Relaxed structures from a DFT study of AlF2 adsorbed on Pt(111)

They can include metastable forms and reference structures, such as a clean host or a free molecule. Learned potentials proposed many of the starting structures, and made any amorphous part.

A slab (AlF2Pt76), relaxed in rev-vdW-DF2 with the first 38 atoms held:
79
Lattice="12.1874 0 0 -6.0937 10.5546 0 0 0 22.5" pbc="T T F"
Pt 0 0 6
Pt 4.811 0.555 6
Pt 9.622 1.111 6
Pt 2.245 1.667 6
Pt 7.056 2.222 6
Pt -0.321 2.777 6
Pt 4.49 3.333 6
Pt 9.301 3.889 6
Pt 1.924 4.444 6
Pt 6.735 5 6
Pt -0.641 5.555 6
Pt 4.169 6.111 6
Pt -3.207 6.666 6
Pt 1.604 7.222 6
Pt 6.414 7.777 6
Pt -0.962 8.333 6
Pt 3.849 8.888 6
Pt -3.528 9.444 6
Pt 1.283 9.999 6
Pt 3.207 0.37 8.283
Pt 8.018 0.926 8.283
Pt 0.641 1.481 8.283
Pt 5.452 2.037 8.283
Pt 10.263 2.592 8.283
Pt 2.886 3.148 8.283
Pt 7.697 3.703 8.283
Pt 0.321 4.259 8.283
Pt 5.132 4.814 8.283
Pt -2.245 5.37 8.283
Pt 2.566 5.925 8.283
Pt 7.377 6.481 8.283
Pt 0 7.036 8.283
Pt 4.811 7.592 8.283
Pt -2.566 8.147 8.283
Pt 2.245 8.703 8.283
Pt -5.132 9.258 8.283
Pt -0.321 9.814 8.283
Pt 4.49 10.369 8.283
Pt 1.605 0.183 10.543
Pt 6.417 0.737 10.54
Pt 11.23 1.292 10.541
Pt 3.853 1.855 10.541
Pt 8.662 2.403 10.541
Pt 1.29 2.966 10.542
Pt 6.097 3.522 10.544
Pt -1.282 4.072 10.54
Pt 3.537 4.638 10.549
Pt 8.335 5.185 10.545
Pt 0.966 5.739 10.542
Pt -1.608 6.849 10.541
Pt -4.178 7.959 10.549
Pt 0.644 8.512 10.541
Pt -1.928 9.626 10.541
Pt 2.893 10.174 10.544
Pt 5.772 6.299 10.564
Pt 3.215 7.401 10.554
Pt 5.457 9.065 10.553
Pt 0.004 0.015 12.838
Pt 4.816 0.561 12.833
Pt 9.628 1.123 12.834
Pt 2.249 1.673 12.834
Pt 7.062 2.226 12.833
Pt -0.314 2.79 12.832
Pt 4.491 3.336 12.835
Pt 9.31 3.898 12.832
Pt 1.934 4.454 12.837
Pt 6.75 4.993 12.847
Pt -0.633 5.563 12.832
Pt -3.197 6.679 12.836
Pt 1.605 7.232 12.838
Pt -0.958 8.343 12.833
Pt 3.845 8.91 12.844
Pt -3.525 9.449 12.838
Pt 1.284 10.007 12.834
Pt 4.16 6.103 12.908
Pt 6.437 7.799 12.906
Al 5.306 6.95 14.969
F 6.15 5.82 15.859
F 4.453 8.079 15.853

A slab (AlF2Pt76), relaxed in rev-vdW-DF2 with the first 38 atoms held:
79
Lattice="12.1874 0 0 -6.0937 10.5546 0 0 0 22.5" pbc="T T F"
Pt 0 0 6
Pt 4.811 0.555 6
Pt 9.622 1.111 6
Pt 2.245 1.667 6
Pt 7.056 2.222 6
Pt -0.321 2.777 6
Pt 4.49 3.333 6
Pt 9.301 3.889 6
Pt 1.924 4.444 6
Pt 6.735 5 6
Pt -0.641 5.555 6
Pt 4.169 6.111 6
Pt -3.207 6.666 6
Pt 1.604 7.222 6
Pt 6.414 7.777 6
Pt -0.962 8.333 6
Pt 3.849 8.888 6
Pt -3.528 9.444 6
Pt 1.283 9.999 6
Pt 3.207 0.37 8.283
Pt 8.018 0.926 8.283
Pt 0.641 1.481 8.283
Pt 5.452 2.037 8.283
Pt 10.263 2.592 8.283
Pt 2.886 3.148 8.283
Pt 7.697 3.703 8.283
Pt 0.321 4.259 8.283
Pt 5.132 4.814 8.283
Pt -2.245 5.37 8.283
Pt 2.566 5.925 8.283
Pt 7.377 6.481 8.283
Pt 0 7.036 8.283
Pt 4.811 7.592 8.283
Pt -2.566 8.147 8.283
Pt 2.245 8.703 8.283
Pt -5.132 9.258 8.283
Pt -0.321 9.814 8.283
Pt 4.49 10.369 8.283
Pt 1.613 0.194 10.549
Pt 6.411 0.741 10.544
Pt 11.229 1.295 10.542
Pt 8.656 2.405 10.541
Pt 6.086 3.515 10.549
Pt -1.28 4.068 10.541
Pt 8.336 5.182 10.541
Pt 0.969 5.73 10.543
Pt 5.775 6.295 10.542
Pt -1.601 6.848 10.54
Pt 3.213 7.402 10.541
Pt -4.165 7.966 10.541
Pt 0.644 8.513 10.541
Pt 5.459 9.077 10.542
Pt -1.92 9.633 10.545
Pt 2.888 10.182 10.54
Pt 3.848 1.855 10.564
Pt 1.291 2.957 10.554
Pt 3.532 4.622 10.553
Pt 0.01 0.01 12.836
Pt 4.826 0.552 12.847
Pt 9.631 1.119 12.832
Pt 7.067 2.235 12.836
Pt -0.319 2.788 12.838
Pt 9.307 3.9 12.832
Pt 1.922 4.465 12.844
Pt 6.74 5.007 12.837
Pt -0.639 5.564 12.834
Pt 4.175 6.126 12.838
Pt -3.201 6.673 12.833
Pt 1.611 7.233 12.834
Pt 6.42 7.784 12.833
Pt -0.956 8.339 12.833
Pt 3.855 8.9 12.832
Pt -3.526 9.448 12.835
Pt 1.293 10.009 12.832
Pt 2.236 1.66 12.909
Pt 4.515 3.356 12.905
Al 3.378 2.511 14.968
F 4.222 1.375 15.851
F 2.534 3.647 15.85

A slab (AlF2Pt76), relaxed in rev-vdW-DF2 with the first 38 atoms held:
79
Lattice="12.1874 0 0 -6.0937 10.5546 0 0 0 22.5" pbc="T T F"
Pt 0 0 6
Pt 4.811 0.555 6
Pt 9.622 1.111 6
Pt 2.245 1.667 6
Pt 7.056 2.222 6
Pt -0.321 2.777 6
Pt 4.49 3.333 6
Pt 9.301 3.889 6
Pt 1.924 4.444 6
Pt 6.735 5 6
Pt -0.641 5.555 6
Pt 4.169 6.111 6
Pt -3.207 6.666 6
Pt 1.604 7.222 6
Pt 6.414 7.777 6
Pt -0.962 8.333 6
Pt 3.849 8.888 6
Pt -3.528 9.444 6
Pt 1.283 9.999 6
Pt 3.207 0.37 8.283
Pt 8.018 0.926 8.283
Pt 0.641 1.481 8.283
Pt 5.452 2.037 8.283
Pt 10.263 2.592 8.283
Pt 2.886 3.148 8.283
Pt 7.697 3.703 8.283
Pt 0.321 4.259 8.283
Pt 5.132 4.814 8.283
Pt -2.245 5.37 8.283
Pt 2.566 5.925 8.283
Pt 7.377 6.481 8.283
Pt 0 7.036 8.283
Pt 4.811 7.592 8.283
Pt -2.566 8.147 8.283
Pt 2.245 8.703 8.283
Pt -5.132 9.258 8.283
Pt -0.321 9.814 8.283
Pt 4.49 10.369 8.283
Pt 1.599 0.183 10.541
Pt 11.216 1.294 10.549
Pt 3.851 1.847 10.542
Pt 1.28 2.959 10.541
Pt 6.103 3.506 10.549
Pt -1.286 4.069 10.545
Pt 3.534 4.622 10.541
Pt 8.343 5.175 10.545
Pt 0.965 5.738 10.54
Pt 5.779 6.286 10.541
Pt -1.6 6.85 10.541
Pt 3.213 7.405 10.542
Pt -4.167 7.959 10.539
Pt 0.649 8.522 10.544
Pt 5.453 9.071 10.542
Pt -1.921 9.63 10.542
Pt 6.421 0.743 10.553
Pt 8.659 2.398 10.564
Pt 2.891 10.188 10.553
Pt 0.006 0.007 12.837
Pt 4.814 0.558 12.839
Pt 2.254 1.672 12.832
Pt -0.308 2.779 12.835
Pt 4.498 3.338 12.837
Pt 9.313 3.908 12.846
Pt 1.932 4.45 12.832
Pt 6.736 5.005 12.836
Pt -0.633 5.561 12.833
Pt 4.176 6.113 12.834
Pt -3.203 6.675 12.832
Pt 1.613 7.222 12.834
Pt 6.421 7.784 12.832
Pt -0.957 8.338 12.834
Pt 3.857 8.888 12.838
Pt -3.523 9.448 12.831
Pt 1.286 9.991 12.844
Pt 9.649 1.106 12.908
Pt 7.042 2.235 12.908
Al 8.351 1.683 14.969
F 8.918 2.992 15.834
F 7.795 0.396 15.872

A slab (AlF2Pt76), relaxed in rev-vdW-DF2 with the first 38 atoms held:
79
Lattice="12.1874 0 0 -6.0937 10.5546 0 0 0 22.5" pbc="T T F"
Pt 0 0 6
Pt 4.811 0.555 6
Pt 9.622 1.111 6
Pt 2.245 1.667 6
Pt 7.056 2.222 6
Pt -0.321 2.777 6
Pt 4.49 3.333 6
Pt 9.301 3.889 6
Pt 1.924 4.444 6
Pt 6.735 5 6
Pt -0.641 5.555 6
Pt 4.169 6.111 6
Pt -3.207 6.666 6
Pt 1.604 7.222 6
Pt 6.414 7.777 6
Pt -0.962 8.333 6
Pt 3.849 8.888 6
Pt -3.528 9.444 6
Pt 1.283 9.999 6
Pt 3.207 0.37 8.283
Pt 8.018 0.926 8.283
Pt 0.641 1.481 8.283
Pt 5.452 2.037 8.283
Pt 10.263 2.592 8.283
Pt 2.886 3.148 8.283
Pt 7.697 3.703 8.283
Pt 0.321 4.259 8.283
Pt 5.132 4.814 8.283
Pt -2.245 5.37 8.283
Pt 2.566 5.925 8.283
Pt 7.377 6.481 8.283
Pt 0 7.036 8.283
Pt 4.811 7.592 8.283
Pt -2.566 8.147 8.283
Pt 2.245 8.703 8.283
Pt -5.132 9.258 8.283
Pt -0.321 9.814 8.283
Pt 4.49 10.369 8.283
Pt 6.417 0.738 10.541
Pt 3.844 1.85 10.544
Pt 8.669 2.401 10.545
Pt 6.097 3.516 10.539
Pt -1.272 4.061 10.548
Pt 3.529 4.629 10.541
Pt 8.347 5.177 10.541
Pt 0.967 5.737 10.543
Pt 5.779 6.298 10.541
Pt -1.597 6.843 10.542
Pt 3.215 7.411 10.542
Pt -4.164 7.96 10.541
Pt 0.646 8.516 10.539
Pt 5.463 9.083 10.549
Pt -1.924 9.625 10.541
Pt 2.896 10.186 10.545
Pt 1.603 0.184 10.554
Pt 11.237 1.295 10.564
Pt 1.282 2.958 10.553
Pt 4.826 0.56 12.834
Pt 9.622 1.117 12.847
Pt 2.272 1.676 12.845
Pt 7.067 2.232 12.831
Pt 4.506 3.345 12.834
Pt 9.314 3.902 12.835
Pt 1.94 4.455 12.838
Pt 6.746 5.007 12.833
Pt -0.631 5.56 12.838
Pt 4.183 6.117 12.833
Pt -3.196 6.675 12.832
Pt 1.614 7.229 12.833
Pt 6.426 7.786 12.837
Pt -0.948 8.34 12.831
Pt 3.865 8.89 12.836
Pt -3.511 9.447 12.838
Pt 1.295 10.004 12.832
Pt -0.311 2.81 12.908
Pt -6.079 10.539 12.91
Al -0.127 1.402 14.969
F 1.289 1.565 15.836
F 10.667 1.237 15.869
